Relaxed surfaces of HfNiF7 (P212121)

Miller indices refer to the conventional cell with roughly a = 5.5 Å, b = 5.3 Å, c = 14.9 Å. A slab's termination, or an adsorbate's site, needn't be the most stable one. Unless it was free, the lattice is the bulk crystal's, which may come from another functional.

A (001) slab (28 F, 4 Hf and 4 Ni atoms, net moment 12 μB), relaxed in r2SCAN+rVV10:
36
Lattice="5.2522 0 0 0 5.4674 0 0 0 30.217" pbc="T T F"
F 2.72 2.086 7.397
F 3.829 0.47 9.139
F 1.1 0.786 9.086
Ni 2.645 2.021 9.143
F 1.403 3.518 9.19
F 4.073 3.387 9.283
Hf 0.057 4.797 10.009
F 2.602 1.996 11.093
F 1.818 5.102 11.205
F 4.434 0.333 11.538
F 5.229 3.391 11.558
Hf 2.652 0.705 12.765
F 1.486 2.262 13.346
F 4.165 1.908 13.419
Ni 5.225 3.468 13.443
F 3.555 4.454 13.406
F 0.961 5.081 13.466
F 2.637 0.71 14.946
F 5.241 3.444 15.271
Ni 2.653 0.735 16.774
F 4.323 1.721 16.811
F 1.665 2.347 16.751
F 3.713 4.642 16.797
F 1.14 4.996 16.871
Hf 5.226 3.439 17.452
F 2.649 0.658 18.659
F 3.444 3.067 18.679
F 0.808 2.368 19.012
F 0.024 4.73 19.124
Hf 2.569 2.063 20.208
F 3.805 0.653 20.934
F 1.223 0.785 21.027
F 4.049 3.204 21.078
F 1.526 3.52 21.131
Ni 5.233 4.755 21.074
F 5.158 4.82 22.82

A (001) slab (56 F, 8 Hf and 8 Ni atoms, net moment 24 μB), relaxed in r2SCAN+rVV10 with the first 38 atoms held:
72
Lattice="5.2522 0 0 0 5.4674 0 0 0 45.1477" pbc="T T F"
F 2.7 0.627 14.965
F 5.178 3.361 15.252
F 1.683 2.277 16.688
Ni 2.656 0.669 16.815
F 4.358 1.605 16.831
F 3.667 4.548 16.824
F 1.133 4.935 16.82
Hf 5.233 3.363 17.38
F 2.567 0.654 18.681
F 3.564 2.954 18.712
F 0.938 2.513 18.971
F 5.193 4.814 19.002
Hf 2.607 2.105 20.302
F 3.759 0.533 20.862
F 1.041 0.92 20.858
F 1.732 3.862 20.851
Ni 0.03 4.799 20.867
F 4.309 3.19 20.995
F 2.552 2.107 22.431
F 0.074 4.841 22.717
F 3.569 0.457 24.153
F 0.894 1.128 24.296
Ni 2.596 2.065 24.281
F 4.12 3.266 24.285
F 1.585 3.654 24.29
Hf 0.019 4.838 24.845
F 2.685 2.08 26.146
F 1.688 5.247 26.177
F 4.314 0.221 26.436
F 0.059 3.387 26.467
Hf 2.646 0.629 27.768
F 4.211 1.814 28.323
F 1.494 2.201 28.328
Ni 5.222 3.402 28.332
F 3.521 4.339 28.317
F 0.943 5.011 28.46
F 2.7 0.627 29.896
F 5.178 3.361 30.182
F 2.73 2.029 7.415
F 3.845 0.411 9.147
F 1.115 0.728 9.095
Ni 2.663 1.96 9.161
F 1.425 3.46 9.205
F 4.091 3.326 9.289
Hf 0.072 4.737 10.013
F 2.624 1.929 11.111
F 1.813 5.05 11.226
F 4.438 0.243 11.547
F 0.01 3.307 11.549
Hf 2.664 0.631 12.794
F 4.191 1.825 13.406
F 1.5 2.19 13.374
Ni 5.235 3.394 13.421
F 3.551 4.357 13.386
F 0.968 5.002 13.493
Ni 2.644 0.66 31.726
F 1.658 2.269 31.654
F 3.687 4.559 31.741
F 4.327 1.623 31.762
F 1.126 4.924 31.774
Hf 5.214 3.364 32.354
F 2.616 0.574 33.599
F 3.441 2.976 33.601
F 0.813 2.317 33.922
F 0.002 4.662 34.036
Hf 2.554 2.003 35.135
F 3.787 0.592 35.859
F 1.201 0.727 35.943
F 4.033 3.145 36.001
Ni 5.216 4.694 35.987
F 1.511 3.461 36.053
F 5.148 4.763 37.733
